Relaxed structures from a DFT study of Zn on W's site at the ⟨100⟩ edge dislocation in W (Im-3m)

They can include metastable forms and reference structures, such as a clean host or a free molecule. Learned potentials proposed many of the starting structures, and made any amorphous part.

The defect in the dipole's cell (W587Zn), relaxed in PBEsol with the first 376 atoms held:
588
Lattice="33.445 0 0 0.0809 31.2054 2.2307 0 0 8.9226" pbc="T T T"
W 2.45 0.112 2.232
W 15.821 0.064 2.232
W 5.795 0.27 2.232
W 12.425 0.322 2.232
W 9.115 0.389 2.233
W 17.658 2.068 2.232
W 0.664 2.185 2.232
W 3.999 2.333 2.232
W 14.274 2.309 2.232
W 7.396 2.539 2.232
W 10.779 2.627 2.232
W 19.402 4.161 2.232
W 29.096 4.163 2.231
W 16.137 4.323 2.232
W 32.348 4.284 2.231
W 2.171 4.414 2.232
W 12.809 4.541 2.233
W 5.481 4.56 2.232
W 8.957 4.834 2.232
W 21.084 6.326 2.231
W 24.266 6.288 2.231
W 27.449 6.329 2.231
W 17.896 6.437 2.232
W 30.641 6.422 2.231
W 0.392 6.541 2.232
W 14.69 6.59 2.232
W 3.595 6.667 2.232
W 11.393 6.681 2.233
W 6.807 6.814 2.232
W 22.718 8.534 2.231
W 25.854 8.534 2.232
W 19.59 8.608 2.232
W 28.993 8.598 2.231
W 16.487 8.743 2.232
W 32.126 8.707 2.232
W 1.792 8.837 2.232
W 13.454 8.913 2.232
W 4.85 8.987 2.232
W 7.802 9.185 2.233
W 10.563 9.183 2.232
W 21.205 10.814 2.231
W 24.3 10.77 2.231
W 27.401 10.803 2.231
W 18.135 10.932 2.232
W 30.495 10.9 2.231
W 0.12 11.032 2.232
W 15.109 11.109 2.232
W 3.159 11.185 2.232
W 12.132 11.34 2.232
W 6.156 11.366 2.233
W 9.147 11.52 2.232
W 22.769 13.034 2.231
W 25.846 13.027 2.231
W 19.71 13.134 2.232
W 28.918 13.105 2.231
W 31.969 13.237 2.232
W 16.683 13.304 2.232
W 1.557 13.392 2.232
W 13.679 13.516 2.232
W 4.576 13.559 2.232
W 7.603 13.698 2.233
W 10.657 13.694 2.232
W 18.22 15.505 2.232
W 33.437 15.603 2.232
W 15.21 15.702 2.232
W 3.022 15.76 2.233
W 6.063 15.893 2.233
W 9.124 15.944 2.233
W 12.184 15.875 2.233
W 1.46 17.969 2.232
W 4.512 18.101 2.233
W 13.72 18.072 2.232
W 7.584 18.179 2.233
W 10.661 18.172 2.233
W 2.935 20.306 2.233
W 6.028 20.403 2.233
W 9.13 20.437 2.233
W 12.224 20.392 2.233
W 4.436 22.608 2.233
W 7.576 22.673 2.232
W 10.712 22.672 2.233
W 2.789 24.784 2.233
W 5.981 24.877 2.233
W 9.164 24.918 2.233
W 12.345 24.88 2.233
W 4.334 27.044 2.233
W 7.571 27.131 2.233
W 10.794 27.138 2.233
W 2.628 29.161 2.232
W 5.926 29.295 2.233
W 12.462 29.318 2.232
W 9.198 29.371 2.233
W 0.782 0.036 4.463
W 4.119 0.189 4.463
W 14.101 0.205 4.463
W 7.46 0.346 4.463
W 10.766 0.388 4.463
W 32.454 2.115 4.462
W 15.971 2.182 4.463
W 2.324 2.257 4.463
W 5.684 2.424 4.463
W 12.457 2.529 4.462
W 9.075 2.605 4.463
W 21.022 4.102 4.462
W 27.475 4.113 4.462
W 17.77 4.238 4.462
W 30.719 4.221 4.462
W 0.532 4.348 4.462
W 14.488 4.428 4.463
W 3.808 4.481 4.462
W 7.179 4.674 4.463
W 10.594 4.912 4.462
W 22.674 6.297 4.462
W 25.855 6.3 4.462
W 19.489 6.374 4.462
W 29.042 6.37 4.462
W 16.29 6.512 4.463
W 32.237 6.48 4.462
W 1.988 6.603 4.462
W 5.187 6.731 4.463
W 13.061 6.655 4.463
W 8.479 6.904 4.462
W 24.284 8.525 4.462
W 21.151 8.563 4.462
W 27.423 8.559 4.462
W 30.56 8.65 4.462
W 18.032 8.67 4.462
W 0.24 8.77 4.463
W 14.951 8.826 4.463
W 3.329 8.908 4.463
W 11.968 9.009 4.462
W 6.335 9.067 4.464
W 9.197 9.36 4.463
W 22.75 10.782 4.462
W 25.85 10.777 4.462
W 28.95 10.845 4.462
W 19.666 10.865 4.462
W 16.614 11.014 4.463
W 32.033 10.962 4.462
W 1.644 11.107 4.463
W 13.614 11.212 4.463
W 4.661 11.273 4.463
W 7.637 11.475 4.463
W 10.658 11.481 4.463
W 24.307 13.019 4.462
W 21.236 13.073 4.462
W 27.384 13.057 4.462
W 18.192 13.211 4.462
W 30.446 13.166 4.462
W 0.043 13.313 4.463
W 15.179 13.408 4.463
W 3.068 13.475 4.463
W 6.085 13.639 4.463
W 12.176 13.619 4.463
W 9.13 13.722 4.463
W 31.923 15.524 4.463
W 16.715 15.603 4.463
W 1.507 15.683 4.463
W 4.54 15.831 4.463
W 13.7 15.797 4.463
W 7.59 15.933 4.464
W 10.656 15.926 4.463
W 33.387 17.894 4.463
W 2.984 18.04 4.463
W 15.238 17.995 4.463
W 12.194 18.133 4.463
W 6.046 18.15 4.464
W 9.123 18.187 4.464
W 1.396 20.244 4.463
W 13.764 20.341 4.463
W 4.48 20.361 4.463
W 7.579 20.429 4.463
W 10.68 20.424 4.464
W 2.869 22.557 4.463
W 6.007 22.647 4.463
W 12.279 22.643 4.463
W 9.146 22.681 4.463
W 4.387 24.836 4.464
W 7.574 24.906 4.463
W 10.756 24.91 4.463
W 2.711 26.986 4.463
W 5.955 27.093 4.463
W 9.185 27.148 4.463
W 12.408 27.104 4.463
W 4.28 29.231 4.463
W 14.113 29.237 4.463
W 7.566 29.345 4.463
W 10.829 29.363 4.463
W 2.45 0.112 6.693
W 15.821 0.064 6.694
W 5.795 0.27 6.694
W 12.425 0.322 6.694
W 9.115 0.389 6.694
W 17.658 2.068 6.693
W 0.664 2.185 6.693
W 3.999 2.333 6.693
W 14.274 2.309 6.694
W 7.396 2.539 6.694
W 10.779 2.627 6.694
W 19.402 4.161 6.693
W 29.096 4.163 6.693
W 16.137 4.323 6.693
W 32.348 4.284 6.693
W 2.171 4.414 6.693
W 12.809 4.541 6.694
W 5.481 4.56 6.694
W 8.957 4.834 6.694
W 21.084 6.326 6.693
W 24.266 6.288 6.693
W 27.449 6.329 6.693
W 17.896 6.437 6.693
W 30.641 6.422 6.693
W 0.392 6.541 6.693
W 14.69 6.59 6.693
W 3.595 6.667 6.693
W 11.393 6.681 6.694
W 6.807 6.814 6.693
W 22.718 8.534 6.693
W 25.854 8.534 6.693
W 19.59 8.608 6.693
W 28.993 8.598 6.693
W 16.487 8.743 6.693
W 32.126 8.707 6.693
W 1.792 8.837 6.693
W 13.454 8.913 6.693
W 4.85 8.987 6.694
W 7.802 9.185 6.694
W 10.563 9.183 6.694
W 21.205 10.814 6.693
W 24.3 10.77 6.692
W 27.401 10.803 6.693
W 18.135 10.932 6.693
W 30.495 10.9 6.693
W 0.12 11.032 6.693
W 15.109 11.109 6.693
W 3.159 11.185 6.693
W 12.132 11.34 6.693
W 6.156 11.366 6.694
W 9.147 11.52 6.694
W 22.769 13.034 6.693
W 25.846 13.027 6.693
W 19.71 13.134 6.693
W 28.918 13.105 6.693
W 31.969 13.237 6.693
W 16.683 13.304 6.693
W 1.557 13.392 6.693
W 13.679 13.516 6.694
W 4.576 13.559 6.694
W 7.603 13.698 6.694
W 10.657 13.694 6.694
W 18.22 15.505 6.693
W 33.437 15.603 6.694
W 15.21 15.702 6.693
W 3.022 15.76 6.694
W 6.063 15.893 6.694
W 9.124 15.944 6.694
W 12.184 15.875 6.694
W 1.46 17.969 6.694
W 4.512 18.101 6.694
W 13.72 18.072 6.694
W 7.584 18.179 6.694
W 10.661 18.172 6.694
W 2.935 20.306 6.694
W 6.028 20.403 6.694
W 9.13 20.437 6.694
W 12.224 20.392 6.694
W 4.436 22.608 6.694
W 7.576 22.673 6.694
W 10.712 22.672 6.694
W 2.789 24.784 6.694
W 5.981 24.877 6.694
W 9.164 24.918 6.694
W 12.345 24.88 6.694
W 4.334 27.044 6.694
W 7.571 27.131 6.694
W 10.794 27.138 6.694
W 2.628 29.161 6.694
W 5.926 29.295 6.694
W 12.462 29.318 6.694
W 9.198 29.371 6.694
W 0.782 0.036 8.924
W 4.119 0.189 8.924
W 14.101 0.205 8.925
W 7.46 0.346 8.925
W 10.766 0.388 8.925
W 32.454 2.115 8.924
W 15.971 2.182 8.924
W 2.324 2.257 8.924
W 5.684 2.424 8.925
W 12.457 2.529 8.924
W 9.075 2.605 8.925
W 21.022 4.102 8.924
W 27.475 4.113 8.924
W 17.77 4.238 8.924
W 30.719 4.221 8.924
W 0.532 4.348 8.924
W 14.488 4.428 8.925
W 3.808 4.481 8.924
W 7.179 4.674 8.924
W 10.594 4.912 8.924
W 22.674 6.297 8.924
W 25.855 6.3 8.924
W 19.489 6.374 8.924
W 29.042 6.37 8.923
W 16.29 6.512 8.924
W 32.237 6.48 8.924
W 1.988 6.603 8.924
W 5.187 6.731 8.925
W 13.061 6.655 8.925
W 8.479 6.904 8.924
W 24.284 8.525 8.924
W 21.151 8.563 8.924
W 27.423 8.559 8.924
W 30.56 8.65 8.924
W 18.032 8.67 8.924
W 0.24 8.77 8.924
W 14.951 8.826 8.924
W 3.329 8.908 8.924
W 11.968 9.009 8.924
W 6.335 9.067 8.925
W 9.196 9.36 8.925
W 22.75 10.782 8.924
W 25.85 10.777 8.924
W 28.95 10.845 8.924
W 19.666 10.865 8.924
W 16.614 11.014 8.925
W 32.033 10.962 8.924
W 1.644 11.107 8.925
W 13.614 11.212 8.924
W 4.661 11.273 8.925
W 7.637 11.475 8.925
W 10.658 11.481 8.925
W 24.307 13.019 8.924
W 21.236 13.073 8.924
W 27.384 13.057 8.924
W 18.192 13.211 8.924
W 30.446 13.166 8.924
W 0.043 13.313 8.925
W 15.179 13.408 8.924
W 3.068 13.475 8.924
W 6.085 13.639 8.925
W 12.176 13.619 8.925
W 9.13 13.722 8.925
W 31.923 15.524 8.924
W 16.715 15.603 8.924
W 1.507 15.683 8.924
W 4.54 15.831 8.924
W 13.7 15.797 8.924
W 7.59 15.933 8.924
W 10.656 15.926 8.924
W 33.387 17.894 8.923
W 2.984 18.04 8.924
W 15.238 17.995 8.924
W 12.194 18.133 8.924
W 6.046 18.15 8.924
W 9.123 18.187 8.924
W 1.396 20.244 8.924
W 13.764 20.341 8.924
W 4.48 20.361 8.924
W 7.579 20.429 8.924
W 10.68 20.424 8.924
W 2.869 22.557 8.924
W 6.007 22.647 8.924
W 12.279 22.643 8.924
W 9.146 22.681 8.924
W 4.387 24.836 8.924
W 7.574 24.906 8.924
W 10.756 24.91 8.924
W 2.711 26.986 8.924
W 5.955 27.093 8.924
W 9.185 27.148 8.924
W 12.408 27.104 8.924
W 4.28 29.231 8.924
W 14.113 29.237 8.924
W 7.566 29.345 8.924
W 10.829 29.363 8.924
W 24.236 1.842 2.231
W 20.967 1.901 2.231
W 27.504 1.906 2.231
W 30.798 2.041 2.232
W 22.638 4.072 2.232
W 25.862 4.076 2.231
W 21.247 15.332 2.231
W 24.306 15.262 2.231
W 27.368 15.312 2.231
W 30.409 15.445 2.231
W 22.776 17.515 2.228
W 25.83 17.506 2.23
W 28.857 17.643 2.23
W 19.754 17.689 2.231
W 31.874 17.814 2.232
W 16.748 17.903 2.232
W 24.293 19.687 2.232
W 27.282 19.83 2.233
W 21.305 19.858 2.228
W 30.275 20.018 2.231
W 18.325 20.094 2.232
W 33.31 20.175 2.232
W 15.296 20.275 2.232
W 22.887 21.998 2.222
W 25.66 21.999 2.248
W 28.589 22.218 2.232
W 19.987 22.284 2.233
W 31.638 22.37 2.233
W 1.303 22.501 2.232
W 16.948 22.463 2.232
W 13.842 22.599 2.232
W 26.589 24.403 2.21
W 22.029 24.461 2.241
W 29.829 24.538 2.232
W 18.75 24.614 2.232
W 33.034 24.667 2.234
W 15.541 24.77 2.232
W 24.327 26.364 2.205
W 27.928 26.626 2.23
W 20.661 26.651 2.245
W 31.249 26.79 2.232
W 1.079 26.923 2.233
W 17.311 26.882 2.232
W 14.033 27.045 2.232
W 22.625 28.632 2.246
W 25.993 28.643 2.226
W 19.176 28.9 2.233
W 29.41 28.86 2.232
W 32.757 29.02 2.231
W 15.778 29.136 2.232
W 24.311 30.826 2.233
W 20.995 30.915 2.234
W 27.622 30.92 2.229
W 17.608 31.143 2.232
W 30.97 31.089 2.232
W 22.604 1.855 4.463
W 25.866 1.858 4.463
W 19.314 1.978 4.461
W 29.147 1.97 4.462
W 24.249 4.062 4.462
W 22.774 15.28 4.462
W 25.84 15.271 4.462
W 19.73 15.409 4.462
W 28.891 15.372 4.462
W 24.303 17.481 4.462
W 21.256 17.583 4.462
W 27.348 17.561 4.462
W 30.364 17.729 4.462
W 18.252 17.798 4.462
W 22.782 19.717 4.462
W 25.799 19.722 4.462
W 28.775 19.927 4.462
W 19.821 19.986 4.462
W 31.787 20.101 4.462
W 16.817 20.192 4.462
W 24.237 21.852 4.463
W 27.093 22.122 4.462
W 21.473 22.167 4.463
W 30.095 22.299 4.462
W 18.485 22.375 4.463
W 33.186 22.438 4.463
W 15.401 22.538 4.463
W 24.911 24.32 4.463
W 20.377 24.523 4.462
W 28.191 24.469 4.462
W 31.427 24.605 4.463
W 1.187 24.728 4.463
W 17.149 24.695 4.463
W 13.944 24.834 4.463
W 22.703 26.377 4.462
W 26.199 26.538 4.462
W 29.594 26.715 4.462
W 18.975 26.774 4.462
W 32.889 26.858 4.463
W 15.669 26.968 4.463
W 24.324 28.598 4.462
W 20.943 28.722 4.463
W 27.722 28.768 4.462
W 31.091 28.943 4.462
W 17.469 29.023 4.462
W 0.97 29.091 4.463
W 22.658 30.847 4.462
W 25.963 30.853 4.462
W 19.32 31.016 4.462
W 29.299 31.007 4.462
W 32.641 31.167 4.462
W 24.237 1.842 6.692
W 20.967 1.904 6.693
W 27.504 1.906 6.693
W 30.797 2.039 6.693
W 22.638 4.073 6.693
W 25.862 4.075 6.693
W 21.247 15.332 6.693
W 24.306 15.262 6.694
W 27.368 15.312 6.693
W 30.408 15.445 6.693
W 22.776 17.515 6.696
W 25.83 17.506 6.694
W 28.857 17.643 6.694
W 19.753 17.689 6.694
W 31.874 17.814 6.692
W 16.748 17.903 6.693
W 24.294 19.687 6.693
W 27.282 19.831 6.69
W 21.305 19.858 6.697
W 30.275 20.018 6.693
W 18.325 20.094 6.693
W 33.31 20.176 6.693
W 15.296 20.275 6.693
W 22.887 21.998 6.704
W 25.66 22 6.676
W 28.589 22.218 6.692
W 19.988 22.284 6.692
W 31.638 22.37 6.693
W 1.303 22.501 6.693
W 16.948 22.463 6.693
W 13.842 22.599 6.694
W 26.59 24.403 6.715
W 22.03 24.463 6.682
W 29.829 24.538 6.693
W 18.75 24.613 6.694
W 33.034 24.667 6.692
W 15.541 24.771 6.694
W 24.329 26.365 6.719
W 27.929 26.626 6.693
W 20.66 26.652 6.68
W 31.249 26.79 6.693
W 1.079 26.923 6.693
W 17.311 26.882 6.693
W 14.032 27.045 6.694
W 22.625 28.631 6.678
W 25.994 28.644 6.697
W 19.175 28.901 6.691
W 29.41 28.86 6.693
W 32.757 29.02 6.693
W 15.778 29.136 6.693
W 24.311 30.826 6.691
W 20.996 30.915 6.691
W 27.622 30.92 6.695
W 17.607 31.143 6.692
W 30.97 31.088 6.693
W 22.604 1.854 8.922
W 25.866 1.858 8.923
W 19.314 1.978 8.925
W 29.146 1.97 8.924
W 24.249 4.062 8.923
W 22.774 15.282 8.924
W 25.84 15.273 8.923
W 19.731 15.412 8.924
W 28.89 15.374 8.923
W 24.302 17.489 8.923
W 21.26 17.593 8.923
W 27.347 17.566 8.923
W 30.364 17.731 8.924
W 18.252 17.799 8.924
W 25.792 19.742 8.923
W 22.798 19.757 8.924
W 28.771 19.933 8.923
W 19.823 19.989 8.924
W 31.787 20.1 8.924
W 16.818 20.193 8.924
W 24.296 21.924 8.924
W 27.106 22.134 8.923
W 21.481 22.178 8.924
W 30.107 22.293 8.924
W 18.485 22.375 8.924
W 33.19 22.438 8.924
W 15.401 22.538 8.924
W 20.37 24.522 8.924
Zn 24.298 24.546 8.92
W 28.244 24.466 8.924
W 31.433 24.603 8.924
W 1.19 24.728 8.924
W 17.152 24.696 8.924
W 13.944 24.834 8.924
W 22.46 26.5 8.924
W 26.188 26.475 8.923
W 29.604 26.72 8.924
W 18.985 26.778 8.924
W 32.89 26.858 8.924
W 15.671 26.969 8.924
W 24.306 28.604 8.924
W 27.702 28.747 8.923
W 20.913 28.756 8.923
W 31.091 28.946 8.924
W 17.471 29.024 8.924
W 0.971 29.09 8.924
W 22.659 30.844 8.923
W 25.96 30.848 8.923
W 19.311 31.025 8.924
W 29.294 31.003 8.924
W 32.64 31.167 8.924
